Relaxed structures: Fm-3m CaF2(111) on P63/mmc GaSe(0001)

7 cells of CaF2(111) on 7 of GaSe(0001), with [3-2-1] along [5-4-10]; the film is strained by −2.1% and −2.1% in the plane and +2.3% along its normal. The learned potential PET-MAD placed the film on the substrate, for up to three pairs of terminations. DFT then relaxed up to 6 Å on each side of the interface, with the rest of the substrate held and the rest of the film rigid, and the same atoms of each slab alone.

The interface (42 Ca, 84 F, 42 Ga and 42 Se atoms), relaxed in r2SCAN+rVV10:
210
Lattice="-1.8787 9.7623 0 -7.515 -6.5082 0 0 0 56" pbc="T T F"
Se -7.516 -4.335 7.283
Se -5.637 -1.081 7.283
Se -1.88 -1.081 7.283
Se -7.516 2.173 7.283
Se -3.759 2.173 7.283
Se -5.637 5.427 7.283
Se -1.88 5.427 7.283
Ga -7.517 -2.167 8.446
Ga -3.76 -2.167 8.446
Ga -5.638 1.087 8.446
Ga -1.881 1.087 8.446
Ga -7.517 4.341 8.446
Ga -3.76 4.341 8.446
Ga -1.881 7.596 8.446
Ga -7.514 -2.17 10.887
Ga -3.756 -2.17 10.887
Ga -5.635 1.085 10.887
Ga -1.878 1.085 10.887
Ga -7.514 4.339 10.887
Ga -3.756 4.339 10.887
Ga -1.878 7.593 10.887
Se -7.515 -4.339 12.049
Se -5.636 -1.085 12.049
Se -1.879 -1.085 12.049
Se -7.515 2.169 12.049
Se -3.758 2.169 12.049
Se -5.636 5.423 12.049
Se -1.879 5.423 12.049
Se -7.515 -2.169 15.308
Se -3.758 -2.169 15.308
Se -5.636 1.085 15.308
Se -1.879 1.085 15.308
Se -7.515 4.339 15.308
Se -3.757 4.339 15.308
Se -1.879 7.593 15.308
Ga -7.515 -4.339 16.468
Ga -5.636 -1.085 16.468
Ga -1.879 -1.085 16.468
Ga -7.515 2.169 16.468
Ga -3.758 2.169 16.468
Ga -5.636 5.423 16.468
Ga -1.879 5.423 16.468
Ga -7.515 -4.339 18.901
Ga -5.636 -1.085 18.901
Ga -1.879 -1.085 18.901
Ga -7.515 2.169 18.901
Ga -3.758 2.169 18.901
Ga -5.636 5.423 18.901
Ga -1.879 5.423 18.901
Se -7.515 -2.169 20.06
Se -3.758 -2.169 20.06
Se -5.636 1.085 20.06
Se -1.879 1.085 20.06
Se -7.515 4.339 20.06
Se -3.757 4.339 20.06
Se -1.879 7.593 20.06
Se -7.515 -4.339 23.32
Se -5.636 -1.085 23.32
Se -1.879 -1.085 23.32
Se -7.515 2.169 23.32
Se -3.758 2.169 23.32
Se -5.636 5.423 23.32
Se -1.879 5.423 23.32
Ga -7.519 -2.17 24.471
Ga -3.753 -2.173 24.476
Ga -5.634 1.088 24.475
Ga -1.881 1.083 24.48
Ga -7.517 4.34 24.48
Ga -3.759 4.339 24.482
Ga -1.878 7.597 24.478
Ga -7.525 -2.171 26.897
Ga -3.745 -2.181 26.906
Ga -5.63 1.093 26.906
Ga -1.885 1.079 26.912
Ga -7.517 4.341 26.913
Ga -3.76 4.337 26.921
Ga -1.875 7.602 26.909
Se -5.632 -1.094 28.031
Se -7.529 -4.338 28.062
Se -1.876 -1.089 28.077
Se -7.505 2.171 28.07
Se -3.749 2.167 28.081
Se -5.644 5.415 28.08
Se -1.879 5.441 28.062
F -6.321 -4.499 31.039
F -2.31 0.617 31.013
F -8.772 1.536 31.027
F -5.279 2.94 31.01
F -1.764 4.307 31.043
F -4.717 6.676 31.019
F -5.81 -0.771 31.095
Ca -3.122 2.623 31.84
Ca -6.062 4.956 31.839
Ca -2.581 6.343 31.85
Ca -7.141 -2.492 31.877
Ca -3.648 -1.085 31.864
Ca -0.166 0.303 31.853
Ca -6.616 1.243 31.862
F -4.983 -2.799 32.681
F -7.961 -0.47 32.684
F -4.456 0.936 32.678
F -0.971 2.307 32.681
F -7.414 3.251 32.676
F -3.924 4.64 32.665
F -3.385 8.365 32.681
F -7.142 -2.487 34.223
F -3.654 -1.086 34.222
F -0.164 0.302 34.222
F -6.608 1.235 34.22
F -3.117 2.632 34.218
F -6.067 4.95 34.217
F -2.586 6.346 34.219
Ca -4.993 -2.796 35.037
Ca -7.951 -0.47 35.038
Ca -4.46 0.927 35.036
Ca -0.972 2.317 35.037
Ca -7.411 3.251 35.036
Ca -3.923 4.642 35.033
Ca -3.385 8.362 35.038
F -6.337 -4.499 35.855
F -5.802 -0.78 35.854
F -2.313 0.615 35.856
F -8.753 1.543 35.856
F -5.265 2.939 35.856
F -1.775 4.333 35.855
F -4.728 6.657 35.856
F -4.996 -2.795 37.411
F -7.948 -0.471 37.411
F -4.459 0.924 37.411
F -0.97 2.318 37.411
F -7.412 3.248 37.411
F -3.922 4.643 37.411
F -3.386 8.361 37.411
Ca -6.338 -4.5 38.23
Ca -5.801 -0.781 38.23
Ca -2.312 0.614 38.23
Ca -8.754 1.543 38.23
Ca -5.265 2.938 38.23
Ca -1.776 4.333 38.23
Ca -4.728 6.657 38.23
F -7.144 -2.487 39.049
F -3.655 -1.092 39.049
F -0.166 0.302 39.049
F -6.607 1.232 39.049
F -3.118 2.627 39.049
F -6.07 4.951 39.049
F -2.581 6.346 39.049
F -6.338 -4.5 40.616
F -5.801 -0.781 40.616
F -2.312 0.614 40.616
F -8.754 1.543 40.616
F -5.264 2.938 40.616
F -1.775 4.333 40.616
F -4.728 6.657 40.616
Ca -7.143 -2.485 41.435
Ca -3.654 -1.091 41.435
Ca -0.165 0.304 41.435
Ca -6.607 1.233 41.435
Ca -3.118 2.628 41.435
Ca -6.07 4.952 41.435
Ca -2.581 6.347 41.435
F -4.997 -2.797 42.253
F -7.949 -0.472 42.253
F -4.46 0.922 42.253
F -0.971 2.317 42.253
F -7.412 3.247 42.253
F -3.923 4.641 42.253
F -3.386 8.36 42.253
F -7.143 -2.488 43.82
F -3.654 -1.093 43.82
F -0.165 0.301 43.82
F -6.606 1.231 43.82
F -3.117 2.626 43.82
F -6.07 4.95 43.82
F -2.581 6.345 43.82
Ca -4.999 -2.797 44.645
Ca -7.951 -0.473 44.645
Ca -4.462 0.922 44.645
Ca -0.973 2.317 44.645
Ca -7.414 3.246 44.645
Ca -3.925 4.641 44.645
Ca -3.389 8.36 44.645
F -6.338 -4.503 45.463
F -5.802 -0.784 45.463
F -2.312 0.611 45.463
F -8.754 1.541 45.463
F -5.265 2.935 45.463
F -1.776 4.33 45.463
F -4.728 6.654 45.463
F -4.993 -2.799 47.006
F -7.946 -0.475 47.006
F -4.457 0.92 47.006
F -0.968 2.314 47.006
F -7.409 3.244 47.006
F -3.92 4.639 47.006
F -3.383 8.357 47.006
Ca -6.337 -4.505 47.832
Ca -5.8 -0.786 47.832
Ca -2.311 0.608 47.832
Ca -8.753 1.538 47.832
Ca -5.264 2.933 47.832
Ca -1.775 4.327 47.832
Ca -4.727 6.652 47.832
F -7.141 -2.489 48.683
F -3.652 -1.095 48.683
F -0.163 0.3 48.683
F -6.605 1.23 48.683
F -3.116 2.624 48.683
F -6.068 4.949 48.683
F -2.579 6.343 48.683

The strained slab of Fm-3m CaF2(111) alone (42 Ca and 84 F atoms), relaxed in r2SCAN+rVV10:
126
Lattice="-1.8787 9.7623 0 -7.515 -6.5082 0 0 0 30.72" pbc="T T F"
F -6.336 -4.499 6.535
F -5.799 -0.78 6.536
F -2.31 0.614 6.535
F -8.751 1.544 6.535
F -5.262 2.938 6.534
F -1.774 4.333 6.535
F -4.725 6.658 6.535
Ca -7.141 -2.485 7.373
Ca -3.651 -1.09 7.374
Ca -0.163 0.304 7.373
Ca -6.605 1.234 7.373
Ca -3.115 2.629 7.372
Ca -6.068 4.953 7.372
Ca -2.579 6.347 7.373
F -4.994 -2.795 8.195
F -7.947 -0.471 8.195
F -4.457 0.925 8.195
F -0.968 2.318 8.195
F -7.409 3.249 8.195
F -3.921 4.643 8.194
F -3.384 8.362 8.195
F -7.142 -2.485 9.736
F -3.654 -1.091 9.736
F -0.164 0.304 9.736
F -6.606 1.234 9.736
F -3.116 2.629 9.737
F -6.069 4.953 9.737
F -2.58 6.347 9.736
Ca -4.996 -2.795 10.559
Ca -7.948 -0.47 10.559
Ca -4.459 0.924 10.558
Ca -0.97 2.319 10.559
Ca -7.411 3.249 10.559
Ca -3.922 4.643 10.559
Ca -3.385 8.362 10.559
F -6.337 -4.5 11.375
F -5.801 -0.78 11.374
F -2.312 0.614 11.375
F -8.753 1.544 11.375
F -5.264 2.938 11.375
F -1.775 4.333 11.375
F -4.727 6.658 11.375
F -4.997 -2.795 12.937
F -7.949 -0.471 12.937
F -4.46 0.924 12.937
F -0.971 2.318 12.937
F -7.413 3.248 12.937
F -3.924 4.643 12.937
F -3.387 8.361 12.937
Ca -6.339 -4.5 13.756
Ca -5.803 -0.781 13.756
Ca -2.313 0.614 13.756
Ca -8.755 1.543 13.756
Ca -5.266 2.938 13.756
Ca -1.777 4.333 13.756
Ca -4.729 6.657 13.756
F -7.145 -2.487 14.575
F -3.656 -1.092 14.575
F -0.167 0.302 14.575
F -6.608 1.232 14.575
F -3.119 2.627 14.575
F -6.072 4.951 14.575
F -2.582 6.346 14.575
F -6.339 -4.5 16.141
F -5.802 -0.781 16.141
F -2.313 0.614 16.141
F -8.755 1.543 16.141
F -5.266 2.938 16.141
F -1.776 4.333 16.141
F -4.729 6.657 16.141
Ca -7.145 -2.485 16.96
Ca -3.655 -1.091 16.96
Ca -0.166 0.304 16.96
Ca -6.608 1.234 16.96
Ca -3.119 2.628 16.96
Ca -6.071 4.952 16.96
Ca -2.582 6.347 16.96
F -4.998 -2.797 17.779
F -7.95 -0.472 17.779
F -4.461 0.922 17.779
F -0.972 2.317 17.779
F -7.414 3.247 17.779
F -3.924 4.641 17.779
F -3.388 8.36 17.779
F -7.144 -2.488 19.345
F -3.655 -1.093 19.345
F -0.166 0.301 19.345
F -6.608 1.231 19.345
F -3.118 2.625 19.345
F -6.071 4.95 19.345
F -2.582 6.345 19.345
Ca -5 -2.797 20.171
Ca -7.952 -0.473 20.171
Ca -4.463 0.922 20.171
Ca -0.974 2.317 20.171
Ca -7.415 3.246 20.171
Ca -3.926 4.641 20.171
Ca -3.39 8.36 20.171
F -6.34 -4.503 20.988
F -5.803 -0.784 20.988
F -2.314 0.611 20.988
F -8.755 1.541 20.988
F -5.266 2.935 20.988
F -1.777 4.33 20.988
F -4.729 6.654 20.988
F -4.995 -2.799 22.532
F -7.947 -0.475 22.532
F -4.458 0.92 22.532
F -0.969 2.314 22.532
F -7.41 3.244 22.532
F -3.921 4.639 22.532
F -3.384 8.357 22.532
Ca -6.338 -4.505 23.358
Ca -5.801 -0.786 23.358
Ca -2.312 0.608 23.358
Ca -8.754 1.538 23.358
Ca -5.265 2.933 23.358
Ca -1.776 4.327 23.358
Ca -4.728 6.652 23.358
F -7.143 -2.489 24.208
F -3.653 -1.095 24.208
F -0.164 0.3 24.208
F -6.606 1.23 24.208
F -3.117 2.624 24.208
F -6.069 4.949 24.208
F -2.58 6.343 24.208
